Relaxed structures from a DFT study of Al on Ga's site in InGaZnO4 (P2/m); Ga and Zn ordered in rows

They can include metastable forms, forms that only their symmetry keeps from distorting, and reference structures, such as a clean host or a free molecule. Many lattices were held, and may come from another functional. Learned potentials proposed many of the starting structures, and made any amorphous part.

A supercell with the defect (1 Al, 11 Ga, 12 In, 48 O and 12 Zn atoms), relaxed in r2SCAN:
84
Lattice="1.6403 4.7527 -8.5799 1.5974 -6.6892 -8.6074 -9.9304 5.6838 -0.0275" pbc="T T T"
Ga -1.739 0.893 -17.164
O -0.123 -0.083 -16.948
O -4.993 2.824 -16.866
O -1.758 0.884 -15.021
O -6.636 3.782 -14.93
Ga -5.012 2.811 -14.729
Zn -0.06 -0.054 -14.634
O -3.37 -0.042 -12.78
O -5.02 2.808 -12.785
O -6.665 5.666 -12.777
O 1.622 -2.876 -12.652
O -1.673 2.834 -12.654
O -0.027 -0.012 -12.649
In -0.063 -1.939 -11.664
In -5.021 0.905 -11.655
In -6.67 3.76 -11.655
In -3.352 3.774 -11.662
In -1.704 0.919 -11.64
In 1.613 0.931 -11.618
O -0.093 -3.849 -10.636
O -1.73 -1.004 -10.637
O -3.379 1.863 -10.634
O -5.02 4.706 -10.636
O -6.67 7.562 -10.625
O -5.02 -0.998 -10.529
O 1.608 -0.978 -10.501
O -6.67 1.858 -10.524
O -0.044 1.883 -10.492
O -1.7 4.735 -10.501
Zn -0.059 -3.837 -8.652
Zn -1.703 -0.982 -8.653
Zn -3.353 1.886 -8.657
Zn -4.989 4.715 -8.66
Ga -5.025 -0.999 -8.585
Ga 1.605 -0.975 -8.556
Ga -6.675 1.857 -8.579
Ga -1.707 4.727 -8.559
Zn -6.644 7.574 -8.642
Ga -0.049 1.881 -8.545
O -3.41 -1.974 -8.38
O -5.052 0.89 -8.373
O 1.57 0.91 -8.355
O -6.701 3.746 -8.374
O -0.002 -1.903 -8.257
O -8.284 0.931 -8.291
O -1.664 0.956 -8.253
O -0.088 3.771 -8.339
O -4.94 6.643 -8.257
O -3.302 3.803 -8.2
O -5.045 -1.004 -6.439
O -6.695 1.846 -6.442
O -0.063 1.868 -6.414
O -8.338 4.694 -6.437
O -1.769 4.69 -6.37
O 0.008 -3.802 -6.317
O -1.636 -0.935 -6.317
O -3.273 1.981 -6.284
O -4.867 4.734 -6.285
O -6.571 7.608 -6.323
Zn -3.342 -1.934 -6.057
Ga -0.02 -1.913 -6.112
Ga -8.302 0.918 -6.142
Zn -4.974 0.942 -6.066
Ga -1.68 0.955 -6.115
Zn -6.619 3.786 -6.058
Al -3.313 3.796 -6.117
Ga -4.953 6.627 -6.118
Zn -0.03 3.81 -6.028
Zn -8.29 6.632 -6.049
O -0.023 -1.917 -4.165
O -1.671 0.935 -4.169
O -3.317 3.794 -4.229
O -4.966 0.941 -4.082
O -6.615 3.793 -4.073
O -8.265 6.646 -4.066
In -6.639 1.875 -3.064
In -3.324 1.895 -3.071
In -8.287 4.729 -3.056
In -4.963 4.737 -3.068
In -1.678 -0.967 -3.043
In -0.007 1.9 -3.025
O -0.035 -0.019 -2.015
O -4.969 2.836 -1.926
Zn -0.009 -0.002 -0.032

A supercell with the defect (1 Al, 11 Ga, 12 In, 48 O and 12 Zn atoms), relaxed in HSE06:
84
Lattice="1.6403 4.7527 -8.5799 1.5974 -6.6892 -8.6074 -9.9304 5.6838 -0.0275" pbc="T T T"
O -0.132 -0.086 -16.957
O -4.99 2.826 -16.87
O -1.762 0.883 -15.016
O -6.626 3.788 -14.92
Ga -5.008 2.813 -14.717
Zn -0.06 -0.051 -14.627
O -3.372 -0.042 -12.772
O -5.021 2.808 -12.774
O -6.665 5.665 -12.768
O 1.623 -2.875 -12.638
O -0.027 -0.011 -12.637
O -1.675 2.835 -12.64
In -0.063 -1.938 -11.666
In -5.021 0.905 -11.653
In -6.67 3.76 -11.652
In -3.352 3.774 -11.657
In -1.704 0.919 -11.639
In 1.612 0.932 -11.619
O -0.094 -3.849 -10.65
O -1.731 -1.005 -10.651
O -3.379 1.861 -10.642
O -5.02 4.706 -10.643
O -6.671 7.563 -10.637
O -5.021 -0.999 -10.537
O 1.609 -0.977 -10.509
O -6.67 1.857 -10.53
O -0.042 1.885 -10.5
O -1.698 4.736 -10.507
Zn -0.06 -3.837 -8.661
Zn -1.704 -0.982 -8.661
Zn -3.354 1.882 -8.66
Zn -4.99 4.716 -8.66
Ga -5.03 -1.004 -8.594
Ga 1.601 -0.978 -8.566
Ga -6.681 1.853 -8.586
Ga -0.052 1.879 -8.556
Ga -1.707 4.727 -8.567
Zn -6.645 7.574 -8.648
Ga -3.34 7.581 -8.567
O -3.419 -1.979 -8.389
O -5.062 0.882 -8.381
O 1.562 0.904 -8.363
O -6.711 3.739 -8.382
O 0.001 -1.9 -8.263
O -8.282 0.932 -8.297
O -1.657 0.957 -8.26
O -0.095 3.765 -8.348
O -4.936 6.648 -8.263
O -3.296 3.805 -8.205
O -5.05 -1.009 -6.433
O -6.7 1.842 -6.437
O -0.066 1.866 -6.409
O -8.342 4.693 -6.433
O -1.765 4.692 -6.367
O 0.017 -3.796 -6.308
O -1.628 -0.931 -6.309
O -3.267 1.979 -6.282
O -4.864 4.742 -6.282
O -6.564 7.613 -6.313
Ga -0.016 -1.911 -6.105
Ga -8.299 0.919 -6.132
Zn -4.977 0.939 -6.057
Ga -1.674 0.957 -6.108
Zn -6.62 3.784 -6.051
Al -3.307 3.799 -6.115
Ga -4.948 6.632 -6.108
Zn -3.342 -1.933 -6.048
Zn -0.026 3.809 -6.019
Zn -8.29 6.631 -6.04
O -0.024 -1.917 -4.16
O -1.673 0.936 -4.163
O -3.319 3.793 -4.223
O -4.967 0.94 -4.068
O -6.615 3.793 -4.062
O -8.264 6.647 -4.054
In -6.639 1.874 -3.062
In -3.324 1.895 -3.072
In -8.288 4.728 -3.056
In -4.964 4.737 -3.069
In -1.678 -0.966 -3.044
In -0.007 1.9 -3.026
O -0.036 -0.019 -2.029
O -4.968 2.838 -1.934
Zn -0.008 -0.003 -0.04

A supercell with the defect (1 Al, 11 Ga, 12 In, 48 O and 12 Zn atoms), relaxed in PBEsol:
84
Lattice="1.6403 4.7527 -8.5799 1.5974 -6.6892 -8.6074 -9.9304 5.6838 -0.0275" pbc="T T T"
Ga -1.74 0.894 -17.167
O -0.121 -0.08 -16.947
O -4.994 2.824 -16.865
O -1.758 0.885 -15.022
O -6.637 3.782 -14.932
Ga -5.012 2.812 -14.726
Zn -0.061 -0.052 -14.634
O -3.371 -0.04 -12.778
O -5.02 2.808 -12.781
O -6.664 5.666 -12.775
O 1.622 -2.876 -12.653
O -0.028 -0.012 -12.652
O -1.674 2.834 -12.655
In -0.063 -1.939 -11.666
In -5.021 0.905 -11.653
In -6.67 3.76 -11.653
In -3.351 3.774 -11.661
In -1.704 0.919 -11.639
In 1.613 0.932 -11.619
O -0.093 -3.848 -10.635
O -1.73 -1.004 -10.636
O -3.379 1.864 -10.63
O -5.018 4.706 -10.631
O -6.67 7.563 -10.623
O -5.02 -0.999 -10.531
O 1.607 -0.978 -10.504
O -6.671 1.857 -10.524
O -0.044 1.883 -10.495
O -1.701 4.735 -10.501
Zn -0.058 -3.836 -8.653
Zn -1.702 -0.982 -8.654
Zn -3.352 1.884 -8.656
Zn -4.989 4.717 -8.658
Ga -5.025 -1.001 -8.587
Ga 1.604 -0.976 -8.558
Ga -6.676 1.856 -8.579
Ga -1.704 4.728 -8.559
Zn -6.644 7.576 -8.642
Ga -0.049 1.88 -8.548
O -3.408 -1.972 -8.378
O -5.05 0.889 -8.371
O 1.573 0.91 -8.353
O -6.698 3.747 -8.372
O -0.004 -1.904 -8.256
O -8.286 0.93 -8.29
O -1.664 0.954 -8.254
O -0.084 3.771 -8.339
O -4.942 6.644 -8.258
O -3.302 3.802 -8.192
O -5.044 -1.005 -6.439
O -6.693 1.846 -6.444
O -0.061 1.868 -6.415
O -8.337 4.696 -6.439
O -1.758 4.695 -6.373
O 0.006 -3.803 -6.319
O -1.639 -0.938 -6.319
O -3.275 1.97 -6.287
O -4.877 4.739 -6.287
O -6.577 7.608 -6.325
Zn -3.344 -1.935 -6.056
Ga -0.019 -1.913 -6.111
Ga -8.302 0.917 -6.14
Zn -4.977 0.938 -6.066
Ga -1.679 0.952 -6.113
Zn -6.622 3.785 -6.058
Al -3.313 3.796 -6.124
Ga -4.955 6.631 -6.116
Zn -0.027 3.808 -6.026
Zn -8.292 6.63 -6.047
O -0.023 -1.916 -4.164
O -1.67 0.935 -4.167
O -3.316 3.794 -4.229
O -4.967 0.94 -4.084
O -6.616 3.793 -4.076
O -8.265 6.647 -4.068
In -6.639 1.875 -3.063
In -3.324 1.896 -3.071
In -8.288 4.729 -3.056
In -4.963 4.737 -3.07
In -1.678 -0.967 -3.042
In -0.007 1.9 -3.025
O -0.034 -0.019 -2.013
O -4.969 2.837 -1.929
Zn -0.007 -0.001 -0.033

A supercell with the defect (1 Al, 11 Ga, 12 In, 48 O and 12 Zn atoms), relaxed in RPBE:
84
Lattice="1.6403 4.7527 -8.5799 1.5974 -6.6892 -8.6074 -9.9304 5.6838 -0.0275" pbc="T T T"
Ga -1.74 0.892 -17.167
O -0.12 -0.082 -16.947
O -4.995 2.823 -16.87
O -1.757 0.884 -15.016
O -6.639 3.781 -14.929
Ga -5.012 2.811 -14.726
Zn -0.059 -0.055 -14.636
O -3.37 -0.039 -12.777
O -5.02 2.808 -12.783
O -6.663 5.667 -12.776
O 1.623 -2.877 -12.657
O -0.027 -0.01 -12.655
O -1.672 2.833 -12.658
In -0.063 -1.939 -11.669
In -5.021 0.905 -11.654
In -6.67 3.761 -11.655
In -3.352 3.774 -11.665
In -1.704 0.918 -11.639
In 1.613 0.932 -11.618
O -0.095 -3.848 -10.632
O -1.73 -1.006 -10.633
O -3.379 1.865 -10.628
O -5.018 4.705 -10.631
O -6.669 7.562 -10.62
O -5.019 -1.001 -10.531
O 1.605 -0.98 -10.505
O -6.671 1.857 -10.525
O -0.045 1.882 -10.493
O -1.705 4.734 -10.501
Zn -0.06 -3.836 -8.652
Zn -1.703 -0.981 -8.652
Zn -3.354 1.887 -8.656
Zn -4.987 4.714 -8.659
Ga -5.025 -1.001 -8.589
Ga 1.604 -0.975 -8.561
Ga -6.676 1.857 -8.582
Ga -1.708 4.726 -8.56
Zn -6.643 7.574 -8.64
Ga -0.05 1.879 -8.549
O -3.407 -1.974 -8.381
O -5.048 0.89 -8.374
O 1.573 0.912 -8.357
O -6.697 3.748 -8.376
O -0.004 -1.903 -8.261
O -8.287 0.931 -8.297
O -1.667 0.955 -8.258
O -0.085 3.772 -8.34
O -4.942 6.641 -8.261
O -3.304 3.801 -8.189
O -5.044 -1.003 -6.433
O -6.692 1.847 -6.439
O -0.061 1.869 -6.409
O -8.335 4.696 -6.433
O -1.768 4.689 -6.362
O 0.005 -3.803 -6.316
O -1.64 -0.936 -6.316
O -3.275 1.981 -6.279
O -4.867 4.733 -6.279
O -6.575 7.606 -6.322
Zn -3.342 -1.935 -6.058
Ga -0.019 -1.912 -6.109
Ga -8.301 0.919 -6.14
Zn -4.972 0.942 -6.071
Ga -1.681 0.955 -6.111
Zn -6.616 3.788 -6.062
Al -3.313 3.796 -6.118
Ga -4.952 6.627 -6.114
Zn -0.029 3.811 -6.029
Zn -8.29 6.631 -6.049
O -0.023 -1.915 -4.164
O -1.669 0.934 -4.166
O -3.316 3.794 -4.233
O -4.967 0.941 -4.089
O -6.617 3.793 -4.08
O -8.265 6.647 -4.07
In -6.638 1.875 -3.065
In -3.325 1.896 -3.073
In -8.288 4.729 -3.055
In -4.962 4.735 -3.071
In -1.679 -0.967 -3.04
In -0.008 1.9 -3.024
O -0.035 -0.019 -2.009
O -4.97 2.835 -1.927
Zn -0.009 -0.002 -0.03
